Relaxed structures from a DFT study of As on Ga's site in GaAs (F-43m)

They can include metastable forms and reference structures, such as a clean host or a free molecule. Learned potentials proposed many of the starting structures, and made any amorphous part.

A periodic cell (129 As and 127 Ga atoms, charge +1, net moment 1 μB), relaxed in DD-r2SCAN (8.6% exact exchange):
256
Lattice="-11.3151 11.3151 11.3151 11.3151 -11.3151 11.3151 11.3151 11.3151 -11.3151" pbc="T T T"
Ga 11.284 8.459 -8.459
Ga 8.459 11.284 -8.459
As 7.068 7.069 -7.068
As 12.732 7.067 -7.067
As 9.898 9.898 -7.057
As 7.066 12.733 -7.067
Ga 5.653 5.654 -5.653
Ga 11.31 5.652 -5.652
Ga 5.652 11.311 -5.652
Ga 8.477 8.478 -5.646
As 7.071 4.242 -4.242
As 12.728 4.242 -4.242
As 4.242 7.072 -4.242
As 9.9 7.07 -4.239
As 7.069 9.9 -4.239
As 4.241 12.729 -4.242
Ga 5.662 2.827 -2.827
Ga 11.313 2.828 -2.828
Ga 16.961 2.838 -2.837
Ga 2.826 5.663 -2.827
Ga 8.485 5.655 -2.825
Ga 14.14 5.66 -2.829
Ga 5.655 8.485 -2.825
Ga 11.313 8.485 -2.825
Ga 2.827 11.314 -2.828
Ga 8.485 11.313 -2.825
Ga 5.659 14.14 -2.83
Ga 2.837 16.961 -2.837
As 1.468 1.469 -1.469
As 7.076 1.415 -1.415
As 12.728 1.414 -1.414
As 18.372 1.417 -1.417
As 4.248 4.248 -1.418
As 9.901 4.243 -1.414
As 15.554 4.245 -1.415
As 1.414 7.077 -1.415
As 7.072 7.073 -1.414
As 12.728 7.072 -1.413
As 4.242 9.901 -1.414
As 9.9 9.901 -1.413
As 1.414 12.728 -1.414
As 7.071 12.729 -1.413
As 4.245 15.554 -1.415
As 1.416 18.372 -1.417
As -0.001 0 0
Ga 5.671 0 0
Ga 11.314 0 0
Ga 16.958 0 0
Ga 8.49 2.83 0.002
Ga 14.139 2.83 -0.002
Ga 2.855 2.856 0.031
Ga -0.001 5.672 0
Ga 5.662 5.663 0.005
Ga 11.314 5.658 0
Ga 2.829 8.49 0.002
Ga 8.486 8.487 0.001
Ga -0.001 11.315 0
Ga 5.657 11.315 0
Ga 2.829 14.14 -0.002
Ga -0.001 16.958 0
As 7.076 -1.415 1.415
As 12.728 -1.414 1.414
As 18.372 -1.417 1.417
As 4.257 1.417 1.417
As 9.901 1.414 1.414
As 15.553 1.415 1.415
As 7.075 4.245 1.415
As 12.728 4.243 1.414
As 1.416 4.258 1.417
As -1.416 7.077 1.415
As 4.245 7.076 1.415
As 9.901 7.072 1.414
As 1.414 9.902 1.414
As 7.072 9.901 1.414
As -1.415 12.728 1.414
As 4.242 12.729 1.414
As 1.414 15.553 1.415
As -1.417 18.372 1.417
As 1.469 -1.469 1.469
As -1.469 1.469 1.469
Ga 5.662 -2.827 2.827
Ga 11.313 -2.828 2.828
Ga 16.961 -2.837 2.838
Ga 8.49 0.002 2.83
Ga 14.139 -0.002 2.83
Ga 5.669 2.838 2.838
Ga 11.316 2.828 2.828
Ga 16.967 2.827 2.827
Ga -2.828 5.663 2.827
Ga 2.837 5.669 2.838
Ga 8.489 5.66 2.83
Ga 14.144 5.655 2.825
Ga 0.001 8.49 2.83
Ga 5.659 8.49 2.83
Ga 11.316 8.485 2.825
Ga -2.829 11.314 2.828
Ga 2.827 11.316 2.828
Ga 8.485 11.317 2.825
Ga -0.002 14.14 2.83
Ga 5.655 14.145 2.826
Ga -2.838 16.961 2.838
Ga 2.826 16.967 2.827
Ga 2.856 0.031 2.856
Ga 0.031 2.856 2.856
As 7.072 -4.242 4.242
As 12.728 -4.242 4.242
As 4.248 -1.418 4.248
As 9.901 -1.414 4.243
As 15.554 -1.415 4.246
As 7.075 1.415 4.246
As 12.728 1.414 4.243
As -1.418 4.248 4.248
As 4.246 4.246 4.247
As 9.901 4.242 4.242
As 15.558 4.242 4.242
As -4.243 7.072 4.242
As 1.414 7.076 4.246
As 7.072 7.073 4.243
As 12.729 7.07 4.24
As -1.414 9.901 4.243
As 4.241 9.901 4.242
As 9.9 9.9 4.238
As -4.243 12.729 4.242
As 1.413 12.729 4.243
As 7.069 12.73 4.24
As -1.415 15.555 4.246
As 4.242 15.558 4.242
As 1.416 1.417 4.258
Ga 5.653 -5.654 5.654
Ga 11.31 -5.652 5.653
Ga 2.826 -2.827 5.663
Ga 8.485 -2.825 5.656
Ga 14.14 -2.83 5.66
Ga -0.001 0 5.672
Ga 5.662 0.004 5.663
Ga 11.315 0 5.658
Ga -2.828 2.827 5.663
Ga 2.837 2.838 5.669
Ga 8.489 2.83 5.66
Ga 14.144 2.825 5.656
Ga -5.654 5.654 5.654
Ga 0.004 5.663 5.663
Ga 5.661 5.661 5.662
Ga 11.319 5.652 5.652
Ga -2.826 8.485 5.656
Ga 2.829 8.49 5.66
Ga 8.487 8.488 5.652
Ga -5.653 11.311 5.652
Ga -0.001 11.315 5.658
Ga 5.652 11.32 5.652
Ga -2.83 14.14 5.66
Ga 2.825 14.145 5.656
As 7.068 -7.069 7.069
As 12.732 -7.067 7.067
As 4.242 -4.242 7.072
As 9.9 -4.239 7.07
As 1.414 -1.415 7.077
As 7.073 -1.414 7.073
As 12.728 -1.414 7.072
As -1.416 1.415 7.077
As 4.245 1.415 7.076
As 9.901 1.414 7.072
As -4.243 4.242 7.072
As 1.414 4.245 7.076
As 7.072 4.243 7.073
As 12.729 4.239 7.07
As -7.069 7.069 7.069
As -1.414 7.073 7.073
As 4.242 7.073 7.073
As 9.897 7.067 7.067
As -4.24 9.9 7.07
As 1.413 9.901 7.072
As 7.066 9.897 7.067
As -7.068 12.733 7.067
As -1.414 12.729 7.072
As 4.239 12.73 7.07
Ga 11.284 -8.459 8.459
Ga 8.477 -5.646 8.478
Ga 5.655 -2.825 8.485
Ga 11.313 -2.825 8.485
Ga 2.829 0.002 8.49
Ga 8.486 0.001 8.487
Ga 0.001 2.83 8.49
Ga 5.659 2.83 8.49
Ga 11.316 2.825 8.485
Ga -2.826 5.655 8.485
Ga 2.829 5.66 8.49
Ga 8.487 5.652 8.488
Ga -5.647 8.478 8.478
Ga 0.001 8.487 8.487
Ga 5.652 8.488 8.488
Ga 11.345 8.459 8.459
Ga -8.46 11.284 8.459
Ga -2.825 11.313 8.485
Ga 2.824 11.317 8.486
Ga 8.458 11.346 8.459
As 9.845 9.846 9.846
As 9.898 -7.057 9.898
As 7.069 -4.239 9.901
As 4.242 -1.414 9.902
As 9.9 -1.413 9.901
As 1.414 1.414 9.902
As 7.072 1.414 9.901
As -1.414 4.243 9.902
As 4.241 4.242 9.901
As 9.9 4.238 9.9
As -4.24 7.07 9.9
As 1.413 7.072 9.902
As 7.066 7.067 9.897
As -7.058 9.898 9.899
As -1.414 9.901 9.901
As 4.238 9.9 9.9
Ga 8.459 -8.459 11.284
Ga 5.652 -5.652 11.311
Ga 2.828 -2.828 11.314
Ga 8.485 -2.825 11.313
Ga -0.001 0 11.315
Ga 5.657 0 11.315
Ga -2.829 2.828 11.314
Ga 2.828 2.828 11.316
Ga 8.485 2.825 11.317
Ga -5.653 5.652 11.311
Ga -0.001 5.658 11.315
Ga 5.652 5.652 11.32
Ga -8.46 8.459 11.284
Ga -2.825 8.485 11.313
Ga 2.824 8.485 11.317
Ga 8.459 8.459 11.346
As 7.067 -7.067 12.733
As 4.241 -4.242 12.729
As 1.414 -1.414 12.728
As 7.072 -1.414 12.729
As -1.415 1.414 12.728
As 4.242 1.414 12.729
As -4.242 4.242 12.729
As 1.413 4.243 12.729
As 7.069 4.239 12.73
As -7.068 7.067 12.733
As -1.414 7.072 12.729
As 4.239 7.07 12.73
Ga 5.659 -2.83 14.141
Ga 2.829 -0.002 14.14
Ga -0.002 2.83 14.14
Ga 5.655 2.825 14.145
Ga -2.83 5.66 14.141
Ga 2.825 5.655 14.145
As 4.245 -1.415 15.555
As 1.414 1.415 15.553
As -1.415 4.245 15.555
As 4.242 4.242 15.558
Ga 2.837 -2.838 16.961
Ga 0 0 16.958
Ga -2.838 2.838 16.961
Ga 2.827 2.827 16.967
As 1.416 -1.417 18.372
As -1.417 1.417 18.372

A periodic cell (129 As and 127 Ga atoms), relaxed in DD-r2SCAN (8.6% exact exchange):
256
Lattice="-11.3151 11.3151 11.3151 11.3151 -11.3151 11.3151 11.3151 11.3151 -11.3151" pbc="T T T"
Ga 11.31 8.46 -8.459
Ga 8.459 11.311 -8.459
As 7.071 7.072 -7.072
As 12.731 7.055 -7.054
As 9.9 9.901 -7.068
As 7.053 12.732 -7.054
Ga 5.656 5.658 -5.657
Ga 8.484 8.485 -5.654
Ga 11.314 5.645 -5.645
Ga 5.644 11.315 -5.645
As 7.073 4.244 -4.244
As 12.729 4.235 -4.235
As 4.243 7.075 -4.244
As 9.9 7.071 -4.242
As 7.07 9.901 -4.242
As 4.234 12.73 -4.235
Ga 5.66 2.83 -2.83
Ga 11.314 2.824 -2.823
Ga 16.969 2.83 -2.83
Ga 2.829 5.661 -2.83
Ga 8.486 5.658 -2.827
Ga 14.142 5.657 -2.827
Ga 5.657 8.488 -2.827
Ga 11.314 8.486 -2.828
Ga 2.823 11.315 -2.823
Ga 8.485 11.315 -2.828
Ga 5.655 14.143 -2.827
Ga 2.829 16.97 -2.83
As 1.497 1.498 -1.496
As 7.072 1.415 -1.415
As 12.729 1.412 -1.411
As 18.383 1.414 -1.414
As 9.9 4.243 -1.413
As 15.556 4.244 -1.413
As 4.26 4.261 -1.417
As 1.414 7.073 -1.415
As 7.079 7.08 -1.414
As 12.728 7.072 -1.414
As 4.242 9.901 -1.413
As 9.902 9.903 -1.415
As 1.411 12.731 -1.411
As 7.071 12.729 -1.414
As 4.243 15.557 -1.413
As 1.413 18.384 -1.414
Ga 5.661 0 0
Ga 11.314 0 0
Ga 16.967 0 0.001
As 22.628 0 0
Ga 8.485 2.829 0.001
Ga 14.143 2.829 0
Ga 2.855 2.856 0.005
Ga -0.001 5.662 0.001
Ga 5.669 5.67 0
Ga 11.314 5.658 0
Ga 2.828 8.487 0.001
Ga 8.49 8.491 0.001
Ga -0.001 11.315 0
Ga 5.656 11.315 0.001
Ga 2.828 14.144 0
Ga -0.001 16.968 0
As 7.072 -1.415 1.416
As 12.729 -1.412 1.412
As 18.383 -1.415 1.415
As 4.246 1.415 1.415
As 9.898 1.412 1.412
As 15.556 1.415 1.416
As 1.414 4.247 1.415
As 7.072 4.244 1.414
As 12.728 4.243 1.414
As -1.416 7.073 1.416
As 4.243 7.073 1.414
As 9.9 7.072 1.415
As 1.411 9.9 1.412
As 7.071 9.901 1.415
As -1.413 12.731 1.412
As 4.242 12.729 1.414
As 1.414 15.557 1.416
As -1.416 18.384 1.415
As 1.497 -1.496 1.498
As -1.498 1.498 1.499
Ga 5.66 -2.83 2.831
Ga 11.314 -2.824 2.824
Ga 16.969 -2.83 2.831
Ga 8.485 0 2.83
Ga 14.143 0 2.83
Ga 5.659 2.83 2.831
Ga 11.314 2.824 2.824
Ga 16.968 2.83 2.831
Ga -2.832 5.661 2.831
Ga 2.829 5.661 2.831
Ga 8.486 5.657 2.828
Ga 14.141 5.658 2.828
Ga -0.001 8.487 2.83
Ga 5.655 8.487 2.828
Ga 11.314 8.486 2.829
Ga -2.825 11.315 2.824
Ga 2.822 11.315 2.824
Ga 8.485 11.315 2.829
Ga -0.001 14.144 2.83
Ga 5.657 14.143 2.828
Ga -2.831 16.97 2.831
Ga 2.829 16.969 2.831
Ga 2.855 0.005 2.856
Ga 0.004 2.856 2.856
As 7.073 -4.244 4.245
As 12.729 -4.235 4.236
As 9.9 -1.414 4.243
As 15.556 -1.414 4.245
As 1.414 1.415 4.247
As 7.072 1.414 4.245
As 12.728 1.414 4.243
As 4.242 4.243 4.244
As 9.899 4.235 4.235
As 15.554 4.244 4.245
As -4.246 7.075 4.245
As 1.413 7.073 4.245
As 7.07 7.071 4.241
As 12.728 7.071 4.243
As -1.415 9.901 4.243
As 4.234 9.9 4.235
As 9.899 9.9 4.243
As -4.236 12.73 4.236
As 1.413 12.729 4.243
As 7.07 12.729 4.243
As -1.415 15.557 4.245
As 4.243 15.556 4.245
As 4.26 -1.417 4.261
As -1.418 4.261 4.261
Ga 11.314 -5.645 5.646
Ga 11.313 5.645 5.645
Ga -5.647 11.316 5.646
Ga 5.644 11.315 5.645
Ga 5.656 -5.658 5.658
Ga 2.829 -2.83 5.661
Ga 8.486 -2.828 5.659
Ga 14.142 -2.828 5.657
Ga -0.001 0 5.662
Ga 5.669 0 5.67
Ga 11.314 0 5.658
Ga -2.832 2.83 5.661
Ga 2.829 2.83 5.661
Ga 8.486 2.827 5.657
Ga 14.141 2.828 5.659
Ga -5.659 5.658 5.658
Ga -0.002 5.67 5.67
Ga 5.656 5.657 5.658
Ga -2.829 8.488 5.659
Ga 2.826 8.487 5.657
Ga 8.483 8.485 5.655
Ga -0.001 11.315 5.658
Ga -2.829 14.143 5.657
Ga 2.827 14.143 5.659
As 7.071 -7.072 7.073
As 12.731 -7.054 7.055
As 4.243 -4.244 7.075
As 9.9 -4.242 7.071
As 1.414 -1.415 7.073
As 7.079 -1.415 7.08
As 12.728 -1.414 7.073
As -1.416 1.415 7.073
As 4.243 1.414 7.073
As 9.9 1.414 7.073
As -4.245 4.244 7.075
As 1.413 4.244 7.073
As 7.07 4.24 7.071
As 12.728 4.242 7.071
As -7.073 7.072 7.073
As -1.416 7.08 7.081
As 4.239 7.071 7.071
As 9.897 7.054 7.054
As -4.244 9.901 7.071
As 1.413 9.901 7.073
As 7.052 9.898 7.054
As -7.056 12.732 7.055
As -1.415 12.729 7.073
As 4.241 12.729 7.071
Ga 11.31 -8.46 8.461
Ga 8.484 -5.655 8.485
Ga 5.657 -2.828 8.488
Ga 11.314 -2.829 8.486
Ga 2.828 0 8.487
Ga 8.49 0 8.492
Ga -0.001 2.829 8.487
Ga 5.656 2.827 8.488
Ga 11.314 2.829 8.486
Ga -2.829 5.658 8.488
Ga 2.826 5.657 8.488
Ga 8.483 5.654 8.485
Ga -5.656 8.485 8.485
Ga -0.001 8.491 8.492
Ga 5.653 8.484 8.485
Ga 11.318 8.459 8.459
Ga -8.461 11.311 8.46
Ga -2.83 11.315 8.486
Ga 2.827 11.315 8.486
Ga 8.458 11.319 8.46
As 9.814 9.815 9.816
As 9.9 -7.069 9.901
As 7.07 -4.242 9.902
As 4.242 -1.414 9.901
As 9.902 -1.416 9.904
As 1.411 1.412 9.9
As 7.071 1.414 9.902
As -1.415 4.243 9.901
As 4.234 4.235 9.901
As 9.899 4.242 9.9
As -4.243 7.071 9.902
As 1.413 7.072 9.902
As 7.052 7.054 9.899
As -7.07 9.901 9.901
As -1.417 9.903 9.904
As 4.241 9.9 9.9
Ga 8.459 -8.46 11.311
Ga 5.644 -5.645 11.316
Ga 2.823 -2.824 11.315
Ga 8.485 -2.829 11.315
Ga -0.001 0 11.316
Ga 5.656 0 11.316
Ga -2.825 2.824 11.315
Ga 2.822 2.824 11.316
Ga 8.485 2.829 11.316
Ga -5.647 5.645 11.316
Ga 5.644 5.645 11.315
Ga -0.001 5.657 11.316
Ga -8.461 8.46 11.311
Ga -2.83 8.486 11.315
Ga 2.828 8.486 11.316
Ga 8.458 8.459 11.32
As 7.053 -7.055 12.732
As 4.234 -4.235 12.73
As 1.411 -1.412 12.731
As 7.071 -1.414 12.729
As -1.413 1.412 12.731
As 4.242 1.414 12.73
As -4.236 4.235 12.73
As 1.413 4.243 12.73
As 7.07 4.242 12.729
As -7.056 7.055 12.732
As -1.415 7.072 12.729
As 4.241 7.071 12.729
Ga 5.655 -2.828 14.144
Ga 2.828 0 14.144
Ga -0.001 2.829 14.144
Ga 5.657 2.828 14.143
Ga -2.829 5.657 14.144
Ga 2.827 5.658 14.143
As 4.243 -1.414 15.558
As 1.414 1.415 15.558
As -1.415 4.244 15.558
As 4.243 4.244 15.556
Ga 2.829 -2.83 16.971
Ga -0.001 0 16.969
Ga -2.831 2.83 16.971
Ga 2.829 2.83 16.97
As 1.413 -1.414 18.384
As -1.416 1.414 18.385

The perfect supercell (128 As and 128 Ga atoms), relaxed in r2SCAN:
256
Lattice="-11.3357 11.3357 11.3357 11.3357 -11.3357 11.3357 11.3357 11.3357 -11.3357" pbc="T T T"
Ga 11.335 8.502 -8.501
Ga 8.501 11.336 -8.501
As 7.084 7.085 -7.085
As 12.752 7.085 -7.085
As 9.918 9.919 -7.085
As 7.084 12.753 -7.085
Ga 5.667 5.668 -5.668
Ga 11.335 5.668 -5.668
Ga 8.501 8.502 -5.668
Ga 5.667 11.336 -5.668
As 7.084 4.251 -4.251
As 12.752 4.251 -4.251
As 4.25 7.085 -4.251
As 9.918 7.085 -4.251
As 7.084 9.919 -4.251
As 4.25 12.753 -4.251
Ga 5.667 2.834 -2.834
Ga 11.335 2.834 -2.834
Ga 17.003 2.834 -2.834
Ga 2.833 5.668 -2.834
Ga 8.501 5.668 -2.834
Ga 14.169 5.668 -2.834
Ga 5.667 8.502 -2.834
Ga 11.335 8.502 -2.834
Ga 2.833 11.336 -2.834
Ga 8.501 11.336 -2.834
Ga 5.667 14.17 -2.834
Ga 2.833 17.004 -2.834
As 1.416 1.417 -1.417
As 7.084 1.417 -1.417
As 12.752 1.417 -1.417
As 18.42 1.417 -1.417
As 4.25 4.251 -1.417
As 9.918 4.251 -1.417
As 15.586 4.251 -1.417
As 1.416 7.085 -1.417
As 7.084 7.085 -1.417
As 12.752 7.085 -1.417
As 4.25 9.919 -1.417
As 9.918 9.919 -1.417
As 1.416 12.753 -1.417
As 7.084 12.753 -1.417
As 4.25 15.587 -1.417
As 1.416 18.42 -1.417
Ga -0.001 0 0
Ga 5.667 0 0
Ga 11.335 0 0
Ga 17.003 0 0
Ga 2.833 2.834 0
Ga 8.501 2.834 0
Ga 14.169 2.834 0
Ga -0.001 5.668 0
Ga 5.667 5.668 0
Ga 11.335 5.668 0
Ga 2.833 8.502 0
Ga 8.501 8.502 0
Ga -0.001 11.336 0
Ga 5.667 11.336 0
Ga 2.833 14.17 0
Ga -0.001 17.004 0
As 1.416 -1.417 1.417
As 7.084 -1.417 1.417
As 12.752 -1.417 1.417
As 18.42 -1.417 1.417
As -1.418 1.417 1.417
As 4.25 1.417 1.417
As 9.918 1.417 1.417
As 15.586 1.417 1.417
As 1.416 4.251 1.417
As 7.084 4.251 1.417
As 12.752 4.251 1.417
As -1.418 7.085 1.417
As 4.25 7.085 1.417
As 9.918 7.085 1.417
As 1.416 9.919 1.417
As 7.084 9.919 1.417
As -1.418 12.753 1.417
As 4.25 12.753 1.417
As 1.416 15.587 1.417
As -1.418 18.42 1.417
Ga 5.667 -2.834 2.834
Ga 11.335 -2.834 2.834
Ga 17.003 -2.834 2.834
Ga 2.833 0 2.834
Ga 8.501 0 2.834
Ga 14.169 0 2.834
Ga -0.001 2.834 2.834
Ga 5.667 2.834 2.834
Ga 11.335 2.834 2.834
Ga 17.003 2.834 2.834
Ga -2.835 5.668 2.834
Ga 2.833 5.668 2.834
Ga 8.501 5.668 2.834
Ga 14.169 5.668 2.834
Ga -0.001 8.502 2.834
Ga 5.667 8.502 2.834
Ga 11.335 8.502 2.834
Ga -2.835 11.336 2.834
Ga 2.833 11.336 2.834
Ga 8.501 11.336 2.834
Ga -0.001 14.17 2.834
Ga 5.667 14.17 2.834
Ga -2.834 17.004 2.834
Ga 2.833 17.004 2.834
As 7.084 -4.251 4.251
As 12.752 -4.251 4.251
As 4.25 -1.417 4.251
As 9.918 -1.417 4.251
As 15.586 -1.417 4.251
As 1.416 1.417 4.251
As 7.084 1.417 4.251
As 12.752 1.417 4.251
As -1.418 4.251 4.251
As 4.25 4.251 4.251
As 9.918 4.251 4.251
As 15.586 4.251 4.251
As -4.251 7.085 4.251
As 1.416 7.085 4.251
As 7.084 7.085 4.251
As 12.752 7.085 4.251
As -1.418 9.919 4.251
As 4.25 9.919 4.251
As 9.918 9.919 4.251
As -4.251 12.753 4.251
As 1.416 12.753 4.251
As 7.084 12.753 4.251
As -1.418 15.587 4.251
As 4.25 15.587 4.251
Ga 5.667 -5.668 5.668
Ga 11.335 -5.668 5.668
Ga 2.833 -2.834 5.668
Ga 8.501 -2.834 5.668
Ga 14.169 -2.834 5.668
Ga -0.001 0 5.668
Ga 5.667 0 5.668
Ga 11.335 0 5.668
Ga -2.835 2.834 5.668
Ga 2.833 2.834 5.668
Ga 8.501 2.834 5.668
Ga 14.169 2.834 5.668
Ga -5.668 5.668 5.668
Ga -0.001 5.668 5.668
Ga 5.667 5.668 5.668
Ga 11.335 5.668 5.668
Ga -2.835 8.502 5.668
Ga 2.833 8.502 5.668
Ga 8.501 8.502 5.668
Ga -5.668 11.336 5.668
Ga -0.001 11.336 5.668
Ga 5.667 11.336 5.668
Ga -2.835 14.17 5.668
Ga 2.833 14.17 5.668
As 7.084 -7.085 7.085
As 12.752 -7.085 7.085
As 4.25 -4.251 7.085
As 9.918 -4.251 7.085
As 1.416 -1.417 7.085
As 7.084 -1.417 7.085
As 12.752 -1.417 7.085
As -1.418 1.417 7.085
As 4.25 1.417 7.085
As 9.918 1.417 7.085
As -4.251 4.251 7.085
As 1.416 4.251 7.085
As 7.084 4.251 7.085
As 12.752 4.251 7.085
As -7.085 7.085 7.085
As -1.418 7.085 7.085
As 4.25 7.085 7.085
As 9.918 7.085 7.085
As -4.251 9.919 7.085
As 1.416 9.919 7.085
As 7.084 9.919 7.085
As -7.085 12.753 7.085
As -1.418 12.753 7.085
As 4.25 12.753 7.085
Ga 11.335 -8.502 8.502
Ga 8.501 -5.668 8.502
Ga 5.667 -2.834 8.502
Ga 11.335 -2.834 8.502
Ga 2.833 0 8.502
Ga 8.501 0 8.502
Ga -0.001 2.834 8.502
Ga 5.667 2.834 8.502
Ga 11.335 2.834 8.502
Ga -2.835 5.668 8.502
Ga 2.833 5.668 8.502
Ga 8.501 5.668 8.502
Ga -5.668 8.502 8.502
Ga -0.001 8.502 8.502
Ga 5.667 8.502 8.502
Ga 11.335 8.502 8.502
Ga -8.502 11.336 8.502
Ga -2.835 11.336 8.502
Ga 2.833 11.336 8.502
Ga 8.501 11.336 8.502
As 9.918 -7.085 9.919
As 7.084 -4.251 9.919
As 4.25 -1.417 9.919
As 9.918 -1.417 9.919
As 1.416 1.417 9.919
As 7.084 1.417 9.919
As -1.418 4.251 9.919
As 4.25 4.251 9.919
As 9.918 4.251 9.919
As -4.251 7.085 9.919
As 1.416 7.085 9.919
As 7.084 7.085 9.919
As -7.085 9.919 9.919
As -1.418 9.919 9.919
As 4.25 9.919 9.919
As 9.918 9.919 9.919
Ga 8.501 -8.502 11.336
Ga 5.667 -5.668 11.336
Ga 2.833 -2.834 11.336
Ga 8.501 -2.834 11.336
Ga -0.001 0 11.336
Ga 5.667 0 11.336
Ga -2.835 2.834 11.336
Ga 2.833 2.834 11.336
Ga 8.501 2.834 11.336
Ga -5.668 5.668 11.336
Ga -0.001 5.668 11.336
Ga 5.667 5.668 11.336
Ga -8.502 8.502 11.336
Ga -2.835 8.502 11.336
Ga 2.833 8.502 11.336
Ga 8.501 8.502 11.336
As 7.084 -7.085 12.753
As 4.25 -4.251 12.753
As 1.416 -1.417 12.753
As 7.084 -1.417 12.753
As -1.418 1.417 12.753
As 4.25 1.417 12.753
As -4.251 4.251 12.753
As 1.416 4.251 12.753
As 7.084 4.251 12.753
As -7.085 7.085 12.753
As -1.418 7.085 12.753
As 4.25 7.085 12.753
Ga 5.667 -2.834 14.17
Ga 2.833 0 14.17
Ga -0.001 2.834 14.17
Ga 5.667 2.834 14.17
Ga -2.835 5.668 14.17
Ga 2.833 5.668 14.17
As 4.25 -1.417 15.587
As 1.416 1.417 15.587
As -1.418 4.251 15.587
As 4.25 4.251 15.587
Ga 2.833 -2.834 17.004
Ga -0.001 0 17.004
Ga -2.835 2.834 17.004
Ga 2.833 2.834 17.004
As 1.416 -1.417 18.421
As -1.418 1.417 18.421
